Relaxed surfaces of BeGeN2 (Pmc21)

Miller indices refer to the conventional cell with roughly a = 3.0 Å, b = 5.1 Å, c = 4.8 Å. A slab's termination, or an adsorbate's site, needn't be the most stable one. Unless it was free, the lattice is the bulk crystal's, which may come from another functional.

A (010) slab (6 Be, 6 Ge and 12 N atoms), relaxed in r2SCAN:
24
Lattice="2.9775 0 0 0 4.8336 0 0 0 27.6504" pbc="T T F"
N 0 3.14 7.026
Be 0 4.722 7.276
N 1.489 0.565 7.797
Ge 1.489 2.445 7.78
N 1.489 2.958 9.627
Ge 1.489 4.815 9.633
Be 0 2.429 10.426
N 0 0.657 10.485
Be 0 0.002 12.118
N 0 3.073 12.06
N 1.489 0.552 12.928
Ge 1.489 2.419 12.933
Ge 1.489 0.002 14.718
N 1.489 2.969 14.722
Be 0 2.419 15.533
N 0 0.656 15.591
Be 0 0.012 17.225
N 0 3.074 17.165
N 1.489 0.541 18.023
Ge 1.489 2.398 18.017
Ge 1.489 0.028 19.87
N 1.489 2.982 19.853
Be 0 2.305 20.374
N 0 0.723 20.625
